Relaxed surfaces of Pd2Ca2Ge (Cmce)

Miller indices refer to the conventional cell with roughly a = 5.7 Å, b = 9.9 Å, c = 7.5 Å. A slab's termination, or an adsorbate's site, needn't be the most stable one. Unless it was free, the lattice is the bulk crystal's, which may come from another functional.

A (010) slab (8 Ca, 4 Ge and 8 Pd atoms), relaxed in RPBE:
20
Lattice="5.8571 0 0 0 7.8462 0 0 0 23.2841" pbc="T T F"
Ca 2.929 4.426 7.654
Ca 0 7.343 7.654
Pd 1.464 1.962 8.627
Pd 4.393 1.962 8.627
Ge 0 4.013 8.89
Ge 2.929 7.757 8.89
Pd 1.464 5.885 9.875
Pd 4.393 5.885 9.875
Ca 0 0.739 10.935
Ca 2.929 3.184 10.935
Ca 0 4.662 12.349
Ca 2.929 7.107 12.349
Pd 1.464 1.962 13.409
Pd 4.393 1.962 13.409
Ge 0 0.09 14.394
Ge 2.929 3.834 14.394
Pd 1.464 5.885 14.657
Pd 4.393 5.885 14.657
Ca 2.929 0.503 15.63
Ca 0 3.42 15.63

A (010) slab with H added as an adsorbate (16 Ca, 8 Ge, 1 H and 16 Pd atoms), relaxed in RPBE with the first 20 atoms held:
41
Lattice="5.8571 7.8462 0 -5.8571 7.8462 0 0 0 23.2841" pbc="T T F"
Ca -2.929 4.426 6.404
Ca 2.929 4.426 6.404
Ca 0 7.343 6.404
Ca 0 15.189 6.404
Pd -1.464 1.962 7.377
Pd 1.464 1.962 7.377
Pd -1.464 9.808 7.377
Pd 1.464 9.808 7.377
Ge 0 4.013 7.64
Ge -2.929 7.757 7.64
Ge 2.929 7.757 7.64
Ge 0 11.859 7.64
Pd -4.393 5.885 8.625
Pd -1.464 5.885 8.625
Pd 1.464 5.885 8.625
Pd 4.393 5.885 8.625
Ca 0 0.739 9.685
Ca 0 8.586 9.685
Ca -2.929 11.03 9.685
Ca 2.929 11.03 9.685
Ca -2.952 7.077 11.115
Ca 0.023 12.538 11.115
Ca 0.004 4.671 11.186
Ca 2.925 7.099 11.186
Pd -1.464 1.962 12.161
Pd 1.434 1.969 12.243
Pd -1.464 9.808 12.241
Pd 1.495 9.8 12.243
Ge -2.903 4.018 12.696
Ge -0.026 15.597 12.696
Ge 0.079 7.972 13.243
Ge -3.007 11.643 13.243
Pd -4.393 5.885 13.516
Pd 1.464 5.885 13.521
Pd -1.462 5.989 13.467
Pd -1.466 13.626 13.467
Ca -2.999 8.365 14.401
Ca 0.071 11.251 14.401
Ca -0.294 3.397 14.556
Ca 3.223 8.372 14.556
H -1.464 1.962 15.828

A (010) slab (16 Ca, 8 Ge and 16 Pd atoms), relaxed in RPBE with the first 20 atoms held:
40
Lattice="5.8571 7.8462 0 -5.8571 7.8462 0 0 0 23.2841" pbc="T T F"
Ca -2.929 4.426 6.404
Ca 2.929 4.426 6.404
Ca 0 7.343 6.404
Ca 0 15.189 6.404
Pd -1.464 1.962 7.377
Pd 1.464 1.962 7.377
Pd -1.464 9.808 7.377
Pd 1.464 9.808 7.377
Ge 0 4.013 7.64
Ge -2.929 7.757 7.64
Ge 2.929 7.757 7.64
Ge 0 11.859 7.64
Pd -4.393 5.885 8.625
Pd -1.464 5.885 8.625
Pd 1.464 5.885 8.625
Pd 4.393 5.885 8.625
Ca 0 0.739 9.685
Ca 0 8.586 9.685
Ca -2.929 11.03 9.685
Ca 2.929 11.03 9.685
Ca 0 4.671 11.095
Ca -2.93 7.1 11.096
Ca 2.929 7.098 11.095
Ca 0.002 12.516 11.096
Pd -1.464 1.962 12.172
Pd -4.392 9.799 12.172
Pd -1.464 9.808 12.174
Pd 1.463 9.816 12.172
Ge -0.001 0.07 13.094
Ge 0.002 7.913 13.073
Ge -2.931 11.702 13.073
Ge 2.929 11.699 13.094
Pd -4.393 5.885 13.432
Pd -1.462 5.882 13.428
Pd 1.464 5.885 13.431
Pd 4.391 5.887 13.428
Ca 0.003 3.436 14.377
Ca -2.925 8.334 14.38
Ca 2.925 8.333 14.377
Ca -0.004 11.282 14.38

A (010) slab with CO added as an adsorbate (1 C, 16 Ca, 8 Ge, 1 O and 16 Pd atoms), relaxed in RPBE with the first 20 atoms held:
42
Lattice="5.8571 7.8462 0 -5.8571 7.8462 0 0 0 23.2841" pbc="T T F"
Ca -2.929 4.426 6.404
Ca 2.929 4.426 6.404
Ca 0 7.343 6.404
Ca 0 15.189 6.404
Pd -1.464 1.962 7.377
Pd 1.464 1.962 7.377
Pd -1.464 9.808 7.377
Pd 1.464 9.808 7.377
Ge 0 4.013 7.64
Ge -2.929 7.757 7.64
Ge 2.929 7.757 7.64
Ge 0 11.859 7.64
Pd -4.393 5.885 8.625
Pd -1.464 5.885 8.625
Pd 1.464 5.885 8.625
Pd 4.393 5.885 8.625
Ca 0 0.739 9.685
Ca 0 8.586 9.685
Ca -2.929 11.03 9.685
Ca 2.929 11.03 9.685
Ca -2.931 7.113 11.136
Ca 2.938 7.123 11.139
Ca -0.002 12.46 11.072
Ca -0.001 4.67 11.153
Pd -1.438 1.988 12.117
Pd 1.453 1.951 12.085
Pd -1.482 9.75 12.231
Pd 1.483 9.76 12.245
Ge 5.829 7.865 13.012
Ge -2.995 11.664 13.059
Ge 2.992 11.672 13.095
Ge -0.001 7.951 13.272
Pd -1.467 13.626 13.354
Pd 1.457 13.649 13.36
Pd -1.488 5.935 13.474
Pd 1.469 5.922 13.459
Ca -0.008 11.224 14.371
Ca 0.009 3.446 14.495
Ca -3.242 8.4 14.494
Ca 3.222 8.361 14.52
C -0.301 0.926 15.221
O 0.756 1.342 15.8

A (010) slab with CO added as an adsorbate (1 C, 16 Ca, 8 Ge, 1 O and 16 Pd atoms), relaxed in RPBE with the first 20 atoms held:
42
Lattice="5.8571 7.8462 0 -5.8571 7.8462 0 0 0 23.2841" pbc="T T F"
Ca -2.929 4.426 6.404
Ca 2.929 4.426 6.404
Ca 0 7.343 6.404
Ca 0 15.189 6.404
Pd -1.464 1.962 7.377
Pd 1.464 1.962 7.377
Pd -1.464 9.808 7.377
Pd 1.464 9.808 7.377
Ge 0 4.013 7.64
Ge -2.929 7.757 7.64
Ge 2.929 7.757 7.64
Ge 0 11.859 7.64
Pd -4.393 5.885 8.625
Pd -1.464 5.885 8.625
Pd 1.464 5.885 8.625
Pd 4.393 5.885 8.625
Ca 0 0.739 9.685
Ca 0 8.586 9.685
Ca -2.929 11.03 9.685
Ca 2.929 11.03 9.685
Ca 0 4.663 11.141
Ca -2.932 7.118 11.108
Ca 2.932 7.118 11.108
Ca 0 12.498 11.086
Pd -1.463 1.965 12.15
Pd 1.463 1.965 12.15
Pd -1.469 9.808 12.194
Pd 1.469 9.808 12.194
Ge 0 0.041 12.987
Ge -2.975 11.694 13.107
Ge 2.975 11.694 13.107
Ge 0 7.971 13.215
Pd -1.47 5.93 13.433
Pd 1.47 5.93 13.433
Pd -1.463 13.695 13.385
Pd 1.463 13.695 13.385
Ca -3.045 8.365 14.411
Ca 3.045 8.365 14.411
Ca 0 11.258 14.381
Ca 0 3.425 14.478
C 0 1.501 16.153
O 0 0.712 17.027
